Relaxed point defects in Ta4Zr4N11 (C2/m)

Each is one defect in a periodic cell, named by the atoms that it adds and removes. Nearby atoms may have rearranged, and its site needn't be the most stable one. Unless it was free, the lattice is the bulk crystal's, which may come from another functional.

One interstitial He atom (HeN22Ta8Zr8), relaxed in r2SCAN with the lattice free:
39
Lattice="-0.0034 -6.3252 0.0006 -8.4585 4.7394 0.3207 -4.2697 -1.5827 -9.9373" pbc="T T T"
He -12.651 -3.177 -9.596
N -7.675 -4.706 -8.871
N -7.673 -1.543 -8.872
Ta -9.254 -3.127 -8.702
Ta -9.253 0.035 -8.703
N -10.338 -1.543 -8.178
N -10.336 1.619 -8.178
N -5.748 -3.123 -7.201
N -5.746 0.04 -7.201
Ta -6.885 -4.701 -7.038
Ta -6.884 -1.537 -7.04
N -8.518 -3.127 -6.489
N -8.515 0.035 -6.488
Zr -10.218 -1.548 -6.064
Zr -10.216 1.615 -6.064
N -3.141 -4.704 -5.7
N -3.14 -1.542 -5.701
Zr -4.674 -3.122 -5.323
Zr -4.673 0.041 -5.321
N -6.296 -4.705 -4.823
N -6.293 -1.543 -4.822
Zr -7.864 -3.128 -4.262
Zr -7.863 0.035 -4.263
N -9.39 -1.545 -3.913
N -9.388 1.618 -3.913
Zr -2.341 -4.702 -3.532
Zr -2.339 -1.538 -3.532
N -4.009 -3.122 -3.091
N -4.007 0.04 -3.091
Ta -5.656 -1.548 -2.635
Ta -5.653 1.614 -2.638
N -6.788 -3.126 -2.415
N -6.786 0.037 -2.416
N -2.218 -4.705 -1.361
N -2.217 -1.542 -1.36
Ta -3.327 -3.12 -0.996
Ta -3.329 0.043 -1
N -4.945 -1.543 -0.722
N -4.943 1.621 -0.723
